Relaxed crystal structures

Rb2MgNiF6 (P4/mmm), relaxed in r2SCAN+U:
{"group": "P4/mmm", "cell": {"a": 5.749, "c": 4.071}, "sites": [["Rb", "2e", 0, 0.5, 0.5], ["Mg", "1a", 0, 0, 0], ["Ni", "1c", 0.5, 0.5, 0], ["F", "1b", 0, 0, 0.5], ["F", "1d", 0.5, 0.5, 0.5], ["F", "4j", 0.2486, 0.2486, 0]]}

NaNiVF6 (R3), relaxed in r2SCAN+U:
{"group": "R3", "cell": {"a": 5.407, "c": 13.414}, "sites": [["Na", "3a", 0, 0, 0.212], ["Ni", "3a", 0, 0, -0.0188], ["V", "3a", 0, 0, 0.4817], ["F", "9b", 0.2447, 0.3341, 0.0687], ["F", "9b", -0.257, -0.3394, -0.1019]]}

AgNiMoF6 (R3), relaxed in r2SCAN+U:
{"group": "R3", "cell": {"a": 5.647, "c": 13.609}, "sites": [["Ag", "3a", 0, 0, 0.24], ["Ni", "3a", 0, 0, -0.0093], ["Mo", "3a", 0, 0, 0.4895], ["F", "9b", 0.2386, 0.3264, 0.0728], ["F", "9b", -0.243, -0.326, -0.0925]]}

NaNiMoF6 (R3), relaxed in r2SCAN+U:
{"group": "R3", "cell": {"a": 5.547, "c": 13.62}, "sites": [["Na", "3a", 0, 0, 0.222], ["Ni", "3a", 0, 0, -0.0013], ["Mo", "3a", 0, 0, 0.5002], ["F", "9b", 0.2487, 0.3184, 0.0866], ["F", "9b", -0.266, -0.3267, -0.0822]]}

NiCrOF5 (P1), relaxed in r2SCAN+U:
{"group": "P1", "cell": {"a": 5.218, "b": 5.227, "c": 5.244, "alpha": 55.97, "beta": 56, "gamma": 56.45}, "sites": [["Ni", "1a", 0, 0, 0], ["Cr", "1a", 0.4974, 0.4706, 0.5173], ["O", "1a", 0.3858, 0.162, -0.2762], ["F", "1a", -0.3795, -0.141, 0.2605], ["F", "1a", -0.2543, 0.3965, 0.1258], ["F", "1a", 0.2787, -0.3837, -0.1404], ["F", "1a", 0.1406, -0.2463, 0.3829], ["F", "1a", -0.1237, 0.2702, -0.3978]]}
